Relaxed structures from a DFT study of the aqueous cleavage of the Si-C bond of Si(OSiH3)3-CH3 (a cluster model of a low-k organosilicate) by OH⁻; 3 further explicit waters

They can include metastable forms and fragments. Learned potentials proposed many of the starting structures.

The reactants' complex (1 C, 19 H, 7 O and 4 Si atoms, charge -1, singlet), relaxed in B3LYP-D4 in a continuum of water:
31
pbc="F F F"
Si -2.456 0.891 0.836
O -0.924 1.037 0.23
Si 0.658 0.815 0.619
O 0.861 1.23 2.182
Si 0.579 1.091 3.795
O 0.998 -0.786 0.462
Si 0.676 -2.234 1.199
C 1.733 1.811 -0.48
O -0.111 -0.824 -3.34
O -1.182 1.486 -2.721
O -1.604 -2.318 -1.812
O 2.21 -1.312 -2.23
H -3.088 -0.319 0.26
H -2.397 0.769 2.312
H -3.227 2.094 0.451
H -0.372 2.146 4.22
H 1.863 1.256 4.514
H 0.005 -0.244 4.09
H 1.497 -2.349 2.428
H 1.027 -3.314 0.254
H -0.76 -2.301 1.561
H 1.511 2.883 -0.36
H 1.574 1.538 -1.534
H 2.793 1.644 -0.233
H -0.199 -1.068 -4.272
H -0.771 0.601 -2.998
H -1.089 1.49 -1.755
H -2.099 -1.697 -1.259
H -1.036 -1.733 -2.421
H 1.331 -1.133 -2.704
H 1.998 -1.149 -1.296

The products' complex (1 C, 19 H, 7 O and 4 Si atoms, charge -1, singlet), relaxed in B3LYP-D4 in a continuum of water:
31
pbc="F F F"
Si -0.75 2.773 1.201
O -1 1.389 0.358
Si -0.34 0.269 -0.645
O -0.611 0.793 -2.186
Si -0.009 1.83 -3.308
O 1.284 0.374 -0.413
Si 2.761 -0.325 -0.509
C 0.574 -0.312 3.083
O -0.948 -1.172 -0.418
O -2.676 -1.538 1.574
O 0.609 -3.233 0.21
O -2.207 -2.349 -2.448
H -1.479 2.686 2.488
H 0.695 2.978 1.464
H -1.269 3.929 0.427
H 1.403 1.493 -3.619
H -0.069 3.228 -2.81
H -0.829 1.708 -4.535
H 2.82 -1.279 -1.644
H 3.078 -1.042 0.749
H 3.765 0.746 -0.721
H 0.935 -0.68 4.054
H 1.232 0.491 2.724
H 0.574 -1.133 2.353
H -2.021 -1.38 0.835
H -2.216 -1.239 2.371
H -0.449 0.075 3.194
H 0.987 -3.022 1.076
H 0.04 -2.443 -0.014
H -2.155 -1.73 -3.19
H -1.73 -1.885 -1.701

An intermediate (1 C, 19 H, 7 O and 4 Si atoms, charge -1, singlet), relaxed in B3LYP-D4 in a continuum of water:
31
pbc="F F F"
Si -2.765 0.758 -2.081
O -1.489 -0.123 -1.552
Si -0.388 0.121 -0.285
O 0.242 -1.568 -0.63
Si -0.306 -2.619 -1.752
O -0.936 1.812 -0.115
Si -0.38 3.274 -0.542
C -0.936 -0.302 1.46
O 1.187 0.701 -0.591
O 2.508 1.616 1.71
O 2.22 -0.724 3.228
O 1.962 -2.506 1.179
H -3.444 -0.063 -3.118
H -2.363 2.041 -2.712
H -3.745 1.04 -1.002
H -1.726 -3.019 -1.557
H -0.143 -2.144 -3.152
H 0.512 -3.859 -1.622
H -1.496 4.256 -0.45
H 0.137 3.326 -1.938
H 0.708 3.759 0.351
H -2.018 -0.106 1.552
H -0.436 0.361 2.184
H -0.748 -1.344 1.751
H 1.784 -0.02 -0.841
H 2.419 0.819 2.279
H 2.034 1.367 0.886
H 1.355 -0.694 3.663
H 2.11 -1.382 2.494
H 2.807 -2.618 0.719
H 1.332 -2.158 0.487
